Relaxed crystal structures

Na2WBr6 (R-3), relaxed in r2SCAN+rVV10:
{"group": "R-3", "cell": {"a": 7.037, "c": 17.963}, "sites": [["Na", "6c", 0, 0, 0.3183], ["W", "3a", 0, 0, 0], ["Br", "18f", 0.0273, 0.3066, 0.083]]}

Cs2WBr6 (Fm-3m), relaxed in r2SCAN+rVV10:
{"group": "Fm-3m", "cell": {"a": 10.656}, "sites": [["Cs", "8c", 0.25, 0.25, 0.25], ["W", "4a", 0, 0, 0], ["Br", "24e", 0.239, 0, 0]]}

Na2WCl6 (P-31c), relaxed in r2SCAN+rVV10:
{"group": "P-31c", "cell": {"a": 6.632, "c": 11.537}, "sites": [["Na", "2b", 0, 0, 0], ["Na", "2c", "1/3", "2/3", 0.25], ["W", "2d", "2/3", "1/3", 0.25], ["Cl", "12i", 0.3741, 0.0399, 0.1299]]}

Cs2WBr6 (P4/mmm), relaxed in r2SCAN+rVV10:
{"group": "P4/mmm", "cell": {"a": 7.452, "c": 5.346}, "sites": [["Cs", "2e", 0, 0.5, 0.5], ["W", "1a", 0, 0, 0], ["Br", "1b", 0, 0, 0.5], ["Br", "1d", 0.5, 0.5, 0.5], ["Br", "4j", 0.2374, 0.2374, 0]]}

CsLiWBr6 (Pmmm), relaxed in r2SCAN+rVV10:
{"group": "Pmmm", "cell": {"a": 5.134, "b": 7.512, "c": 7.774}, "sites": [["Cs", "1a", 0, 0, 0], ["Li", "1f", 0.5, 0.5, 0], ["W", "1d", 0.5, 0, 0.5], ["Br", "1c", 0, 0, 0.5], ["Br", "1e", 0, 0.5, 0], ["Br", "4v", 0.5, 0.2364, 0.2725]]}

Ag2WBr6 (C2/m), relaxed in r2SCAN+rVV10:
{"group": "C2/m", "cell": {"a": 15.859, "b": 3.858, "c": 8.295, "beta": 103.7}, "sites": [["W", "2a", 0, 0, 0], ["Ag", "4i", 0.2436, 0, 0.3649], ["Br", "4i", 0.5108, 0, 0.2123], ["Br", "4i", 0.1603, 0, 0.0422], ["Br", "4i", 0.133, 0, 0.5701]]}

Li2WCl6 (C2/m), relaxed in r2SCAN+rVV10:
{"group": "C2/m", "cell": {"a": 14.952, "b": 3.609, "c": 7.544, "beta": 101.69}, "sites": [["W", "2a", 0, 0, 0], ["Li", "4i", 0.2535, 0, 0.356], ["Cl", "4i", 0.5039, 0, 0.219], ["Cl", "4i", 0.1583, 0, 0.0493], ["Cl", "4i", 0.1557, 0, 0.5626]]}

Li2WCl6 (P-1), relaxed in r2SCAN+U:
{"group": "P-1", "cell": {"a": 3.737, "b": 7.75, "c": 7.801, "alpha": 77.02, "beta": 76.39, "gamma": 88.43}, "sites": [["Li", "2i", 0.2641, 0.3619, 0.4911], ["W", "1a", 0, 0, 0], ["Cl", "2i", 0.1481, 0.0544, 0.6847], ["Cl", "2i", 0.1558, 0.5638, 0.6812], ["Cl", "2i", 0.4983, 0.7909, 0.0083]]}

KLiWCl6 (Pmmm), relaxed in r2SCAN+rVV10:
{"group": "Pmmm", "cell": {"a": 4.799, "b": 6.988, "c": 7.139}, "sites": [["K", "1a", 0, 0, 0], ["Li", "1f", 0.5, 0.5, 0], ["W", "1d", 0.5, 0, 0.5], ["Cl", "1c", 0, 0, 0.5], ["Cl", "1e", 0, 0.5, 0], ["Cl", "4v", 0.5, 0.2346, 0.2648]]}

NaLiWCl6 (Pmmm), relaxed in r2SCAN+rVV10:
{"group": "Pmmm", "cell": {"a": 4.78, "b": 7.021, "c": 7.011}, "sites": [["Na", "1a", 0, 0, 0], ["Li", "1f", 0.5, 0.5, 0], ["W", "1d", 0.5, 0, 0.5], ["Cl", "1c", 0, 0, 0.5], ["Cl", "1e", 0, 0.5, 0], ["Cl", "4v", 0.5, 0.2318, 0.2592]]}

KLiWCl6 (Pmmm), relaxed in r2SCAN+U:
{"group": "Pmmm", "cell": {"a": 4.878, "b": 7.135, "c": 7.229}, "sites": [["K", "1a", 0, 0, 0], ["Li", "1f", 0.5, 0.5, 0], ["W", "1d", 0.5, 0, 0.5], ["Cl", "1c", 0, 0, 0.5], ["Cl", "1e", 0, 0.5, 0], ["Cl", "4v", 0.5, 0.2304, 0.2657]]}

K2WCl6 (I4/m), relaxed in r2SCAN+rVV10:
{"group": "I4/m", "cell": {"a": 6.646, "c": 10.525}, "sites": [["K", "4d", 0, 0.5, 0.25], ["W", "2a", 0, 0, 0], ["Cl", "4e", 0, 0, 0.2309], ["Cl", "8h", 0.2971, 0.195, 0]]}
